Relaxed structures from a DFT study of the Cu adatom on Al/Cu-terminated θ-CuAl2(101)

They can include metastable forms and reference structures, such as a clean host or a free molecule. Learned potentials proposed many of the starting structures, and made any amorphous part.

A slab (Al66Cu31), relaxed in r2SCAN with the first 54 atoms held:
97
Lattice="7.3883 -9.4601 0 7.2375 9.4601 0 0 0 24" pbc="T T F"
Al 9.391 -6.684 6.5
Al 5.697 -1.953 6.5
Al 10.572 -1.953 6.5
Al 6.878 2.777 6.5
Al 11.753 2.777 6.5
Al 8.059 7.507 6.5
Cu 4.436 -4.151 6.84
Cu 9.311 -4.151 6.84
Cu 0.741 0.579 6.84
Cu 5.617 0.579 6.84
Cu 10.492 0.579 6.84
Cu 6.798 5.309 6.84
Al 6.873 -4.842 7.18
Al 3.179 -0.112 7.18
Al 8.054 -0.112 7.18
Al 12.93 -0.112 7.18
Al 4.36 4.618 7.18
Al 9.235 4.618 7.18
Al 6.873 -7.267 8.374
Al 3.179 -2.537 8.374
Al 8.054 -2.537 8.374
Al 4.36 2.193 8.374
Al 9.235 2.193 8.374
Al 5.541 6.923 8.374
Cu 5.617 -3.229 8.714
Cu 10.492 -3.229 8.714
Cu 1.923 1.502 8.714
Cu 6.798 1.502 8.714
Cu 11.673 1.502 8.714
Cu 7.979 6.232 8.714
Al 4.355 -5.426 9.055
Al 9.231 -5.426 9.055
Al 0.661 -0.696 9.055
Al 5.537 -0.696 9.055
Al 10.412 -0.696 9.055
Al 6.718 4.034 9.055
Al 6.878 -4.839 10.248
Al 3.184 -0.109 10.248
Al 8.059 -0.109 10.248
Al 12.934 -0.109 10.248
Al 4.365 4.622 10.248
Al 9.24 4.622 10.248
Cu 5.617 -7.036 10.588
Cu 1.923 -2.306 10.588
Cu 6.798 -2.306 10.588
Cu 11.673 -2.306 10.588
Cu 3.104 2.424 10.588
Cu 7.979 2.424 10.588
Al 8.054 -7.727 10.929
Al 4.36 -2.997 10.929
Al 9.236 -2.997 10.929
Al 5.541 1.733 10.929
Al 10.417 1.733 10.929
Al 6.722 6.463 10.929
Al 4.431 -5.433 12.196
Al 9.27 -5.435 12.189
Al 0.738 -0.706 12.2
Al 5.578 -0.748 12.182
Al 10.487 -0.712 12.191
Al 6.79 4.039 12.193
Al 6.811 -3.651 12.631
Al 11.711 -3.649 12.626
Cu 3.13 -1.374 12.58
Cu 7.985 -1.37 12.644
Cu 12.895 -1.364 12.622
Al 8.206 1.045 12.64
Al 3.139 1.085 12.634
Al 13.055 1.077 12.649
Cu 4.326 3.38 12.566
Cu 9.221 3.371 12.615
Al 9.195 5.821 12.625
Cu 6.853 -6.109 12.655
Al 5.728 1.659 13.53
Al 9.294 -3.027 13.749
Al 4.388 -2.976 13.807
Al 10.569 1.721 13.784
Al 6.728 6.42 13.797
Al 8.308 -7.581 14.015
Cu 10.528 -4.868 14.547
Cu 5.649 -4.774 14.63
Cu 2.069 -0.11 14.567
Cu 8.048 4.67 14.598
Cu 11.87 -0.049 14.654
Al 9.398 -0.523 14.816
Al 14.257 -0.46 14.814
Cu 6.996 -0.001 14.768
Cu 3.578 2.106 14.823
Al 5.535 4.118 14.834
Al 10.44 4.24 14.833
Al 8.034 -5.09 14.896
Al 4.475 -0.439 14.856
Al 5.749 -7.17 15.048
Al 11.637 -2.475 15.041
Al 6.798 -2.424 15.012
Al 9.105 6.997 15.044
Al 8.103 2.291 15.065
Al 5.686 1.667 16.224

A slab (Al66Cu31), relaxed in r2SCAN with the first 54 atoms held:
97
Lattice="7.3883 -9.4601 0 7.2375 9.4601 0 0 0 24" pbc="T T F"
Al 9.391 -6.684 6.5
Al 5.697 -1.953 6.5
Al 10.572 -1.953 6.5
Al 6.878 2.777 6.5
Al 11.753 2.777 6.5
Al 8.059 7.507 6.5
Cu 4.436 -4.151 6.84
Cu 9.311 -4.151 6.84
Cu 0.741 0.579 6.84
Cu 5.617 0.579 6.84
Cu 10.492 0.579 6.84
Cu 6.798 5.309 6.84
Al 6.873 -4.842 7.18
Al 3.179 -0.112 7.18
Al 8.054 -0.112 7.18
Al 12.93 -0.112 7.18
Al 4.36 4.618 7.18
Al 9.235 4.618 7.18
Al 6.873 -7.267 8.374
Al 3.179 -2.537 8.374
Al 8.054 -2.537 8.374
Al 4.36 2.193 8.374
Al 9.235 2.193 8.374
Al 5.541 6.923 8.374
Cu 5.617 -3.229 8.714
Cu 10.492 -3.229 8.714
Cu 1.923 1.502 8.714
Cu 6.798 1.502 8.714
Cu 11.673 1.502 8.714
Cu 7.979 6.232 8.714
Al 4.355 -5.426 9.055
Al 9.231 -5.426 9.055
Al 0.661 -0.696 9.055
Al 5.537 -0.696 9.055
Al 10.412 -0.696 9.055
Al 6.718 4.034 9.055
Al 6.878 -4.839 10.248
Al 3.184 -0.109 10.248
Al 8.059 -0.109 10.248
Al 12.934 -0.109 10.248
Al 4.365 4.622 10.248
Al 9.24 4.622 10.248
Cu 5.617 -7.036 10.588
Cu 1.923 -2.306 10.588
Cu 6.798 -2.306 10.588
Cu 11.673 -2.306 10.588
Cu 3.104 2.424 10.588
Cu 7.979 2.424 10.588
Al 8.054 -7.727 10.929
Al 4.36 -2.997 10.929
Al 9.236 -2.997 10.929
Al 5.541 1.733 10.929
Al 10.417 1.733 10.929
Al 6.722 6.463 10.929
Al 4.32 -5.421 12.049
Al 9.228 -5.435 12.085
Al 5.627 -0.731 12.135
Al 0.748 -0.692 12.17
Al 10.54 -0.683 12.176
Al 6.708 4.038 12.158
Cu 3.152 -1.405 12.549
Cu 6.819 -6.095 12.608
Al 6.656 -3.647 12.645
Cu 8.033 -1.406 12.639
Al 3.23 1.039 12.615
Al 8.282 1.061 12.625
Al 13.066 1.113 12.621
Cu 4.294 3.333 12.585
Cu 9.131 3.426 12.595
Al 8.972 5.888 12.632
Al 11.75 -3.669 12.732
Cu 12.989 -1.362 12.654
Al 5.718 1.624 13.63
Al 9.21 -3.218 13.802
Al 4.288 -3.021 13.869
Al 8.44 -7.464 14.006
Al 10.708 2.154 13.996
Cu 11.165 -1.919 14.36
Cu 5.205 -5.137 14.457
Cu 2.136 -0.147 14.524
Cu 7.652 4.828 14.488
Cu 10.004 -5.509 14.574
Cu 7.095 -0.005 14.616
Cu 11.935 0.245 14.595
Al 4.592 -0.567 14.776
Al 9.457 -0.262 14.818
Al 14.331 -0.328 14.787
Al 5.344 3.939 14.833
Al 6.038 6.638 14.831
Al 8.068 2.407 14.948
Al 7.616 -5.04 14.973
Al 6.741 -2.381 14.998
Al 10.017 4.529 14.95
Al 8.788 7.025 15.075
Al 6.027 -7.283 15.178
Al 3.542 1.838 15.258
Al 11.029 -3.721 15.818

A slab (Al132Cu60), relaxed in r2SCAN with the first 108 atoms held:
192
Lattice="11.0825 -14.1902 0 12.1128 9.4601 0 0 0 24" pbc="T T F"
Al 13.085 -11.414 6.5
Al 9.391 -6.684 6.5
Al 14.266 -6.684 6.5
Al 19.141 -6.684 6.5
Al 5.697 -1.954 6.5
Al 10.572 -1.953 6.5
Al 15.447 -1.953 6.5
Al 20.323 -1.953 6.5
Al 6.878 2.777 6.5
Al 11.753 2.777 6.5
Al 16.628 2.777 6.5
Al 12.934 7.507 6.5
Cu 8.13 -8.881 6.84
Cu 13.005 -8.881 6.84
Cu 4.436 -4.151 6.84
Cu 9.311 -4.151 6.84
Cu 14.186 -4.151 6.84
Cu 19.061 -4.151 6.84
Cu 0.741 0.579 6.84
Cu 5.617 0.579 6.84
Cu 10.492 0.579 6.84
Cu 15.367 0.579 6.84
Cu 6.798 5.309 6.84
Cu 11.673 5.309 6.84
Al 10.567 -9.572 7.18
Al 15.443 -9.572 7.18
Al 6.873 -4.842 7.18
Al 11.748 -4.842 7.18
Al 16.624 -4.842 7.18
Al 21.499 -4.842 7.18
Al 3.179 -0.112 7.18
Al 8.054 -0.112 7.18
Al 12.93 -0.112 7.18
Al 17.805 -0.112 7.18
Al 9.235 4.618 7.18
Al 14.111 4.618 7.18
Al 10.567 -11.998 8.374
Al 6.873 -7.267 8.374
Al 11.748 -7.267 8.374
Al 16.624 -7.267 8.374
Al 3.179 -2.537 8.374
Al 8.054 -2.537 8.374
Al 12.93 -2.537 8.374
Al 17.805 -2.537 8.374
Al 4.36 2.193 8.374
Al 9.235 2.193 8.374
Al 14.111 2.193 8.374
Al 10.417 6.923 8.374
Cu 9.311 -7.959 8.714
Cu 14.186 -7.959 8.714
Cu 5.617 -3.229 8.714
Cu 10.492 -3.229 8.714
Cu 15.367 -3.229 8.714
Cu 20.242 -3.229 8.714
Cu 1.923 1.502 8.714
Cu 6.798 1.501 8.714
Cu 11.673 1.501 8.714
Cu 16.548 1.501 8.714
Cu 7.979 6.232 8.714
Cu 12.854 6.232 8.714
Al 8.05 -10.156 9.055
Al 12.925 -10.156 9.055
Al 4.355 -5.426 9.055
Al 9.231 -5.426 9.055
Al 14.106 -5.426 9.055
Al 18.981 -5.426 9.055
Al 0.661 -0.696 9.055
Al 5.537 -0.696 9.055
Al 10.412 -0.696 9.055
Al 15.287 -0.696 9.055
Al 6.718 4.034 9.055
Al 11.593 4.034 9.055
Al 10.572 -9.569 10.248
Al 15.447 -9.569 10.248
Al 6.878 -4.839 10.248
Al 11.753 -4.839 10.248
Al 16.628 -4.839 10.248
Al 21.504 -4.839 10.248
Al 3.184 -0.109 10.248
Al 8.059 -0.109 10.248
Al 12.934 -0.109 10.248
Al 17.81 -0.109 10.248
Al 9.24 4.621 10.248
Al 14.115 4.622 10.248
Cu 9.311 -11.766 10.588
Cu 5.617 -7.036 10.588
Cu 10.492 -7.036 10.588
Cu 15.367 -7.036 10.588
Cu 1.923 -2.306 10.588
Cu 6.798 -2.306 10.588
Cu 11.673 -2.306 10.588
Cu 16.548 -2.306 10.588
Cu 3.104 2.424 10.588
Cu 7.979 2.424 10.588
Cu 12.854 2.424 10.588
Cu 9.16 7.154 10.588
Al 11.749 -12.457 10.929
Al 8.054 -7.727 10.929
Al 12.93 -7.727 10.929
Al 17.805 -7.727 10.929
Al 4.36 -2.997 10.929
Al 9.236 -2.997 10.929
Al 14.111 -2.997 10.929
Al 18.986 -2.997 10.929
Al 5.541 1.733 10.929
Al 10.417 1.733 10.929
Al 15.292 1.733 10.929
Al 11.598 6.463 10.929
Al 8.1 -10.172 12.203
Al 12.976 -10.172 12.203
Al 4.406 -5.442 12.203
Al 9.281 -5.442 12.203
Al 14.157 -5.442 12.203
Al 19.032 -5.442 12.203
Al 0.712 -0.712 12.203
Al 5.587 -0.712 12.203
Al 10.463 -0.712 12.203
Al 15.338 -0.712 12.203
Al 6.769 4.018 12.203
Al 11.644 4.018 12.203
Cu 10.51 -10.826 12.647
Cu 15.385 -10.826 12.647
Al 10.562 -8.381 12.646
Al 15.438 -8.381 12.646
Cu 6.816 -6.096 12.647
Cu 11.691 -6.096 12.647
Cu 16.567 -6.096 12.647
Cu 21.442 -6.096 12.647
Al 6.868 -3.651 12.646
Al 11.743 -3.651 12.646
Al 16.619 -3.651 12.646
Al 21.494 -3.651 12.646
Cu 3.122 -1.366 12.647
Cu 7.997 -1.366 12.647
Cu 12.872 -1.366 12.647
Cu 17.748 -1.366 12.647
Al 3.174 1.079 12.646
Al 8.049 1.079 12.646
Al 12.925 1.079 12.646
Al 17.8 1.079 12.646
Cu 9.178 3.364 12.647
Cu 14.053 3.364 12.647
Al 9.23 5.809 12.646
Al 14.106 5.809 12.646
Al 11.825 -12.48 13.779
Al 17.881 -7.75 13.779
Al 8.13 -7.75 13.779
Al 13.006 -7.75 13.779
Al 4.436 -3.02 13.779
Al 9.312 -3.02 13.779
Al 14.187 -3.02 13.779
Al 19.062 -3.02 13.779
Al 5.617 1.71 13.779
Al 10.493 1.71 13.779
Al 15.368 1.71 13.779
Al 11.674 6.44 13.779
Cu 9.441 -9.492 14.682
Cu 14.316 -9.492 14.682
Cu 5.747 -4.762 14.682
Cu 10.622 -4.762 14.682
Cu 15.497 -4.762 14.682
Cu 20.373 -4.762 14.682
Cu 2.053 -0.032 14.682
Cu 6.928 -0.032 14.682
Cu 11.803 -0.032 14.682
Cu 16.678 -0.032 14.682
Cu 8.109 4.698 14.682
Cu 12.984 4.698 14.682
Al 11.835 -9.955 14.851
Al 8.141 -5.225 14.851
Al 13.016 -5.225 14.851
Al 17.892 -5.225 14.851
Al 4.447 -0.495 14.851
Al 9.322 -0.495 14.851
Al 14.197 -0.495 14.851
Al 19.073 -0.495 14.851
Al 5.628 4.235 14.851
Al 10.503 4.235 14.851
Al 15.379 4.235 14.851
Al 11.684 8.965 14.851
Al 9.346 -11.893 15.05
Al 5.652 -7.163 15.05
Al 10.527 -7.163 15.05
Al 15.402 -7.163 15.05
Al 1.958 -2.433 15.05
Al 6.833 -2.433 15.05
Al 11.708 -2.433 15.05
Al 16.584 -2.433 15.05
Al 3.139 2.297 15.05
Al 8.014 2.297 15.05
Al 12.889 2.297 15.05
Al 9.195 7.028 15.05

A slab (Al132Cu61), relaxed in r2SCAN with the first 108 atoms held:
193
Lattice="11.0825 -14.1902 0 12.1128 9.4601 0 0 0 24" pbc="T T F"
Al 13.085 -11.414 6.5
Al 9.391 -6.684 6.5
Al 14.266 -6.684 6.5
Al 19.141 -6.684 6.5
Al 5.697 -1.954 6.5
Al 10.572 -1.953 6.5
Al 15.447 -1.953 6.5
Al 20.323 -1.953 6.5
Al 6.878 2.777 6.5
Al 11.753 2.777 6.5
Al 16.628 2.777 6.5
Al 12.934 7.507 6.5
Cu 8.13 -8.881 6.84
Cu 13.005 -8.881 6.84
Cu 4.436 -4.151 6.84
Cu 9.311 -4.151 6.84
Cu 14.186 -4.151 6.84
Cu 19.061 -4.151 6.84
Cu 0.741 0.579 6.84
Cu 5.617 0.579 6.84
Cu 10.492 0.579 6.84
Cu 15.367 0.579 6.84
Cu 6.798 5.309 6.84
Cu 11.673 5.309 6.84
Al 10.567 -9.572 7.18
Al 15.443 -9.572 7.18
Al 6.873 -4.842 7.18
Al 11.748 -4.842 7.18
Al 16.624 -4.842 7.18
Al 21.499 -4.842 7.18
Al 3.179 -0.112 7.18
Al 8.054 -0.112 7.18
Al 12.93 -0.112 7.18
Al 17.805 -0.112 7.18
Al 9.235 4.618 7.18
Al 14.111 4.618 7.18
Al 10.567 -11.998 8.374
Al 6.873 -7.267 8.374
Al 11.748 -7.267 8.374
Al 16.624 -7.267 8.374
Al 3.179 -2.537 8.374
Al 8.054 -2.537 8.374
Al 12.93 -2.537 8.374
Al 17.805 -2.537 8.374
Al 4.36 2.193 8.374
Al 9.235 2.193 8.374
Al 14.111 2.193 8.374
Al 10.417 6.923 8.374
Cu 9.311 -7.959 8.714
Cu 14.186 -7.959 8.714
Cu 5.617 -3.229 8.714
Cu 10.492 -3.229 8.714
Cu 15.367 -3.229 8.714
Cu 20.242 -3.229 8.714
Cu 1.923 1.502 8.714
Cu 6.798 1.501 8.714
Cu 11.673 1.501 8.714
Cu 16.548 1.501 8.714
Cu 7.979 6.232 8.714
Cu 12.854 6.232 8.714
Al 8.05 -10.156 9.055
Al 12.925 -10.156 9.055
Al 4.355 -5.426 9.055
Al 9.231 -5.426 9.055
Al 14.106 -5.426 9.055
Al 18.981 -5.426 9.055
Al 0.661 -0.696 9.055
Al 5.537 -0.696 9.055
Al 10.412 -0.696 9.055
Al 15.287 -0.696 9.055
Al 6.718 4.034 9.055
Al 11.593 4.034 9.055
Al 10.572 -9.569 10.248
Al 15.447 -9.569 10.248
Al 6.878 -4.839 10.248
Al 11.753 -4.839 10.248
Al 16.628 -4.839 10.248
Al 21.504 -4.839 10.248
Al 3.184 -0.109 10.248
Al 8.059 -0.109 10.248
Al 12.934 -0.109 10.248
Al 17.81 -0.109 10.248
Al 9.24 4.621 10.248
Al 14.115 4.622 10.248
Cu 9.311 -11.766 10.588
Cu 5.617 -7.036 10.588
Cu 10.492 -7.036 10.588
Cu 15.367 -7.036 10.588
Cu 1.923 -2.306 10.588
Cu 6.798 -2.306 10.588
Cu 11.673 -2.306 10.588
Cu 16.548 -2.306 10.588
Cu 3.104 2.424 10.588
Cu 7.979 2.424 10.588
Cu 12.854 2.424 10.588
Cu 9.16 7.154 10.588
Al 11.749 -12.457 10.929
Al 8.054 -7.727 10.929
Al 12.93 -7.727 10.929
Al 17.805 -7.727 10.929
Al 4.36 -2.997 10.929
Al 9.236 -2.997 10.929
Al 14.111 -2.997 10.929
Al 18.986 -2.997 10.929
Al 5.541 1.733 10.929
Al 10.417 1.733 10.929
Al 15.292 1.733 10.929
Al 11.598 6.463 10.929
Al 8.098 -10.159 12.192
Al 12.974 -10.198 12.223
Al 4.404 -5.453 12.205
Al 9.29 -5.443 12.205
Al 14.163 -5.449 12.21
Al 19.046 -5.435 12.203
Al 0.727 -0.726 12.224
Al 5.587 -0.707 12.198
Al 10.466 -0.709 12.203
Al 15.343 -0.712 12.204
Al 6.775 4.017 12.201
Al 11.648 4.022 12.205
Cu 10.495 -10.803 12.62
Al 10.55 -8.376 12.639
Al 15.424 -8.374 12.637
Cu 6.816 -6.096 12.637
Cu 11.7 -6.105 12.647
Cu 16.573 -6.097 12.644
Al 6.894 -3.656 12.645
Al 11.762 -3.656 12.645
Al 16.656 -3.653 12.645
Al 21.576 -3.658 12.64
Cu 8.004 -1.366 12.642
Cu 12.879 -1.367 12.645
Cu 17.76 -1.368 12.649
Al 8.042 1.082 12.647
Al 12.916 1.079 12.646
Al 17.788 1.081 12.644
Cu 4.324 3.364 12.618
Cu 9.183 3.366 12.646
Cu 14.051 3.359 12.645
Al 9.244 5.812 12.646
Al 14.102 5.804 12.638
Cu 10.365 8.082 12.625
Cu 3.136 -1.375 12.652
Al 3.139 1.076 12.662
Cu 11.863 -12.589 13.453
Al 12.957 -7.781 13.816
Al 8.116 -7.744 13.779
Al 17.879 -7.75 13.774
Al 4.456 -3.046 13.759
Al 9.329 -3.015 13.777
Al 14.209 -3.02 13.772
Al 19.121 -2.985 13.795
Al 5.598 1.697 13.792
Al 10.486 1.711 13.784
Al 15.359 1.708 13.782
Al 11.691 6.471 13.806
Cu 9.442 -9.495 14.626
Cu 14.329 -9.481 14.639
Cu 20.403 -4.766 14.618
Cu 5.759 -4.781 14.677
Cu 10.638 -4.762 14.676
Cu 15.521 -4.761 14.676
Cu 6.928 -0.038 14.68
Cu 11.798 -0.034 14.68
Cu 16.664 -0.043 14.674
Cu 8.116 4.704 14.674
Cu 12.995 4.711 14.681
Al 11.83 -10.153 14.799
Al 8.155 -5.217 14.847
Al 13.033 -5.226 14.848
Al 17.922 -5.206 14.835
Al 4.465 -0.55 14.835
Cu 2.078 0 14.77
Al 5.632 4.223 14.844
Al 11.724 9.029 14.823
Al 9.319 -0.495 14.852
Al 14.189 -0.497 14.854
Al 19.067 -0.472 14.857
Al 10.512 4.242 14.851
Al 15.386 4.232 14.853
Al 9.534 -11.909 15.031
Al 15.376 -7.156 15.036
Al 2.013 -2.427 15.022
Al 6.844 -2.443 15.043
Al 11.738 -2.437 15.049
Al 16.628 -2.442 15.047
Al 3.117 2.329 15.024
Al 7.997 2.303 15.047
Al 12.883 2.308 15.042
Al 9.184 7.042 15.042
Al 5.639 -7.177 15.053
Al 10.492 -7.166 15.058
Al 11.894 -12.558 16.161

A slab (Al132Cu61), relaxed in r2SCAN with the first 108 atoms held:
193
Lattice="11.0825 -14.1902 0 12.1128 9.4601 0 0 0 24" pbc="T T F"
Al 13.085 -11.414 6.5
Al 9.391 -6.684 6.5
Al 14.266 -6.684 6.5
Al 19.141 -6.684 6.5
Al 5.697 -1.954 6.5
Al 10.572 -1.953 6.5
Al 15.447 -1.953 6.5
Al 20.323 -1.953 6.5
Al 6.878 2.777 6.5
Al 11.753 2.777 6.5
Al 16.628 2.777 6.5
Al 12.934 7.507 6.5
Cu 8.13 -8.881 6.84
Cu 13.005 -8.881 6.84
Cu 4.436 -4.151 6.84
Cu 9.311 -4.151 6.84
Cu 14.186 -4.151 6.84
Cu 19.061 -4.151 6.84
Cu 0.741 0.579 6.84
Cu 5.617 0.579 6.84
Cu 10.492 0.579 6.84
Cu 15.367 0.579 6.84
Cu 6.798 5.309 6.84
Cu 11.673 5.309 6.84
Al 10.567 -9.572 7.18
Al 15.443 -9.572 7.18
Al 6.873 -4.842 7.18
Al 11.748 -4.842 7.18
Al 16.624 -4.842 7.18
Al 21.499 -4.842 7.18
Al 3.179 -0.112 7.18
Al 8.054 -0.112 7.18
Al 12.93 -0.112 7.18
Al 17.805 -0.112 7.18
Al 9.235 4.618 7.18
Al 14.111 4.618 7.18
Al 10.567 -11.998 8.374
Al 6.873 -7.267 8.374
Al 11.748 -7.267 8.374
Al 16.624 -7.267 8.374
Al 3.179 -2.537 8.374
Al 8.054 -2.537 8.374
Al 12.93 -2.537 8.374
Al 17.805 -2.537 8.374
Al 4.36 2.193 8.374
Al 9.235 2.193 8.374
Al 14.111 2.193 8.374
Al 10.417 6.923 8.374
Cu 9.311 -7.959 8.714
Cu 14.186 -7.959 8.714
Cu 5.617 -3.229 8.714
Cu 10.492 -3.229 8.714
Cu 15.367 -3.229 8.714
Cu 20.242 -3.229 8.714
Cu 1.923 1.502 8.714
Cu 6.798 1.501 8.714
Cu 11.673 1.501 8.714
Cu 16.548 1.501 8.714
Cu 7.979 6.232 8.714
Cu 12.854 6.232 8.714
Al 8.05 -10.156 9.055
Al 12.925 -10.156 9.055
Al 4.355 -5.426 9.055
Al 9.231 -5.426 9.055
Al 14.106 -5.426 9.055
Al 18.981 -5.426 9.055
Al 0.661 -0.696 9.055
Al 5.537 -0.696 9.055
Al 10.412 -0.696 9.055
Al 15.287 -0.696 9.055
Al 6.718 4.034 9.055
Al 11.593 4.034 9.055
Al 10.572 -9.569 10.248
Al 15.447 -9.569 10.248
Al 6.878 -4.839 10.248
Al 11.753 -4.839 10.248
Al 16.628 -4.839 10.248
Al 21.504 -4.839 10.248
Al 3.184 -0.109 10.248
Al 8.059 -0.109 10.248
Al 12.934 -0.109 10.248
Al 17.81 -0.109 10.248
Al 9.24 4.621 10.248
Al 14.115 4.622 10.248
Cu 9.311 -11.766 10.588
Cu 5.617 -7.036 10.588
Cu 10.492 -7.036 10.588
Cu 15.367 -7.036 10.588
Cu 1.923 -2.306 10.588
Cu 6.798 -2.306 10.588
Cu 11.673 -2.306 10.588
Cu 16.548 -2.306 10.588
Cu 3.104 2.424 10.588
Cu 7.979 2.424 10.588
Cu 12.854 2.424 10.588
Cu 9.16 7.154 10.588
Al 11.749 -12.457 10.929
Al 8.054 -7.727 10.929
Al 12.93 -7.727 10.929
Al 17.805 -7.727 10.929
Al 4.36 -2.997 10.929
Al 9.236 -2.997 10.929
Al 14.111 -2.997 10.929
Al 18.986 -2.997 10.929
Al 5.541 1.733 10.929
Al 10.417 1.733 10.929
Al 15.292 1.733 10.929
Al 11.598 6.463 10.929
Al 12.984 -10.206 12.215
Al 8.118 -10.148 12.21
Al 9.29 -5.452 12.214
Al 19.02 -5.473 12.193
Al 4.416 -5.444 12.207
Al 14.164 -5.44 12.208
Al 0.744 -0.712 12.231
Al 5.593 -0.705 12.201
Al 10.462 -0.706 12.204
Al 15.331 -0.705 12.196
Al 6.765 4.025 12.202
Al 11.639 4.013 12.206
Cu 10.523 -10.803 12.596
Al 10.54 -8.371 12.646
Al 15.423 -8.381 12.648
Cu 6.827 -6.106 12.645
Cu 11.7 -6.105 12.649
Cu 16.56 -6.105 12.64
Al 6.886 -3.66 12.644
Al 21.68 -3.686 12.638
Cu 3.154 -1.37 12.625
Cu 8.002 -1.366 12.644
Cu 17.755 -1.363 12.63
Al 3.078 1.097 12.647
Al 8.021 1.086 12.646
Al 12.898 1.083 12.643
Al 17.794 1.081 12.639
Cu 4.316 3.363 12.632
Cu 9.17 3.366 12.64
Cu 14.048 3.364 12.644
Al 9.224 5.809 12.642
Al 14.128 5.806 12.644
Al 11.792 -3.658 12.651
Al 16.625 -3.65 12.65
Cu 12.875 -1.368 12.652
Cu 10.351 8.086 12.662
Al 19.195 -3.039 13.584
Cu 11.826 -12.544 13.651
Al 8.099 -7.768 13.824
Al 12.968 -7.786 13.804
Al 17.884 -7.721 13.804
Al 4.455 -3.031 13.774
Al 9.334 -3.016 13.768
Al 14.231 -2.99 13.827
Al 5.561 1.7 13.798
Al 10.469 1.722 13.79
Al 15.349 1.709 13.773
Al 11.692 6.442 13.767
Cu 16.651 -0.064 14.609
Cu 9.456 -9.504 14.655
Cu 14.312 -9.512 14.683
Cu 5.76 -4.785 14.673
Cu 15.551 -4.758 14.665
Cu 10.652 -4.747 14.681
Cu 2.082 -0.045 14.678
Cu 6.908 -0.034 14.669
Cu 11.777 -0.028 14.674
Cu 8.114 4.713 14.681
Cu 12.997 4.705 14.682
Al 11.835 -10.116 14.772
Al 8.16 -5.215 14.849
Al 13.051 -5.227 14.841
Cu 20.451 -4.703 14.805
Al 5.63 4.241 14.84
Al 15.389 4.234 14.849
Al 11.771 8.996 14.806
Al 17.961 -5.179 14.89
Al 19.051 -0.569 14.886
Al 4.445 -0.53 14.855
Al 9.301 -0.488 14.85
Al 14.173 -0.474 14.856
Al 10.508 4.248 14.851
Al 9.618 -11.914 15.004
Al 15.36 -7.155 15.04
Al 10.491 -7.143 15.04
Al 1.987 -2.43 15.038
Al 6.844 -2.441 15.045
Al 11.742 -2.427 15.047
Al 2.969 2.289 15.009
Al 7.968 2.311 15.042
Al 12.869 2.304 15.04
Al 9.224 7.048 15.022
Al 5.618 -7.19 15.059
Al 16.792 -2.459 15.089
Al 19.296 -3.013 16.282
